Relaxed structures from a DFT study of gaseous Ti(MeCp)Br3; name: tribromo(methylcyclopentadienyl)titanium

They can include metastable forms and fragments. An ion may have rearranged or come apart. Learned potentials proposed many of the starting structures.

The neutral form of Ti(MeCp)Br3 (3 Br, 6 C, 7 H and 1 Ti atoms, singlet), relaxed in ωB97X-D3(BJ):
17
pbc="F F F"
Ti 0.871 -0.376 -1.084
C -0.433 1.266 -0.081
C -0.748 0.023 0.535
C -2.067 -0.689 0.482
C 0.429 -0.424 1.198
C 1.46 0.516 0.968
C 0.926 1.565 0.174
H -1.113 1.856 -0.692
H -1.925 -1.777 0.547
H -2.703 -0.372 1.325
H -2.595 -0.462 -0.454
H 0.528 -1.361 1.741
H 2.495 0.426 1.294
H 1.48 2.418 -0.213
Br -0.509 -0.001 -2.963
Br 0.867 -2.731 -0.904
Br 3.036 0.122 -1.872

The cation of Ti(MeCp)Br3 (3 Br, 6 C, 7 H and 1 Ti atoms, charge +1, doublet), relaxed in ωB97X-D3(BJ):
17
pbc="F F F"
Ti 0.888 -0.463 -1.219
C -0.429 1.242 -0.159
C -0.744 -0.012 0.502
C -2.07 -0.67 0.541
C 0.467 -0.479 1.14
C 1.448 0.49 0.966
C 0.885 1.57 0.143
H -1.133 1.838 -0.738
H -1.979 -1.754 0.692
H -2.636 -0.257 1.398
H -2.651 -0.457 -0.368
H 0.559 -1.403 1.71
H 2.458 0.478 1.377
H 1.419 2.473 -0.157
Br -0.397 -0.018 -3.073
Br 0.872 -2.755 -1.05
Br 3.042 0.175 -1.705

The anion of Ti(MeCp)Br3 (3 Br, 6 C, 7 H and 1 Ti atoms, charge -1, doublet), relaxed in ωB97X-D3(BJ):
17
pbc="F F F"
Ti -1.041 0.833 -0.533
C -0.384 -1.308 0.057
C 0.581 -0.413 0.598
C 0.829 -0.134 2.054
C 1.255 0.191 -0.501
C 0.698 -0.3 -1.7
C -0.325 -1.226 -1.357
H -1.101 -1.888 0.638
H 1.093 0.924 2.2
H 1.65 -0.76 2.446
H -0.077 -0.336 2.644
H 2.007 0.974 -0.42
H 0.94 0.039 -2.706
H -0.992 -1.726 -2.059
Br -2.153 1.384 -2.678
Br -0.113 3.056 0.168
Br -2.866 0.691 1.15

The neutral form of Ti(MeCp)Br2 (2 Br, 6 C, 7 H and 1 Ti atoms, doublet), relaxed in ωB97X-D3(BJ):
16
pbc="F F F"
Ti -0.489 -1.396 0.567
C -1.04 0.627 -0.398
C 0.303 0.757 0.049
C 0.809 1.715 1.089
C 1.078 -0.191 -0.67
C 0.228 -0.894 -1.563
C -1.084 -0.379 -1.403
H -1.89 1.2 -0.026
H 1.113 2.661 0.613
H 0.031 1.943 1.832
H 1.677 1.298 1.619
H 2.142 -0.377 -0.517
H 0.527 -1.696 -2.238
H -1.977 -0.728 -1.919
Br 0.937 -1.683 2.459
Br -2.366 -2.858 0.506

The cation of Ti(MeCp)Br2 (2 Br, 6 C, 7 H and 1 Ti atoms, charge +1, singlet), relaxed in ωB97X-D3(BJ):
16
pbc="F F F"
Ti -1.356 0.19 -0.684
C 0.824 0.864 -0.501
C 0.507 0.025 0.615
C 0.47 0.442 2.055
C 0.224 -1.276 0.102
C 0.311 -1.224 -1.31
C 0.693 0.1 -1.684
H 1.074 1.924 -0.447
H 0.196 1.501 2.166
H 1.476 0.315 2.489
H -0.225 -0.179 2.639
H -0.068 -2.142 0.696
H 0.104 -2.051 -1.994
H 0.828 0.468 -2.703
Br -3.038 -1.204 0.01
Br -2.02 2.246 -1.449

The anion of Ti(MeCp)Br2 (2 Br, 6 C, 7 H and 1 Ti atoms, charge -1, triplet), relaxed in ωB97X-D3(BJ):
16
pbc="F F F"
Ti -0.458 -1.398 0.59
C -1.041 0.681 -0.419
C 0.304 0.763 0.034
C 0.838 1.7 1.083
C 1.063 -0.19 -0.707
C 0.188 -0.853 -1.614
C -1.109 -0.312 -1.431
H -1.878 1.267 -0.035
H 1.277 2.605 0.626
H 0.037 2.019 1.767
H 1.611 1.207 1.692
H 2.13 -0.383 -0.582
H 0.459 -1.648 -2.311
H -2.019 -0.657 -1.924
Br 0.89 -1.65 2.726
Br -2.291 -3.152 0.505
